Relaxed surfaces of CoTe2 (P-3m1)

Miller indices refer to the conventional cell with roughly a = 3.8 Å, c = 5.4 Å. A slab's termination, or an adsorbate's site, needn't be the most stable one. Unless it was free, the lattice is the bulk crystal's, which may come from another functional.

A (0001) slab (3 Co and 6 Te atoms), relaxed in r2SCAN+rVV10:
9
Lattice="3.7478 0 0 -1.8739 3.2457 0 0 0 27.9813" pbc="T T F"
Te 1.874 1.082 7.089
Co 0 0 8.468
Te 0 2.164 9.762
Te 1.874 1.082 12.668
Co 0 0 13.991
Te 0 2.164 15.314
Te 1.874 1.082 18.219
Co 0 0 19.513
Te 0 2.164 20.892
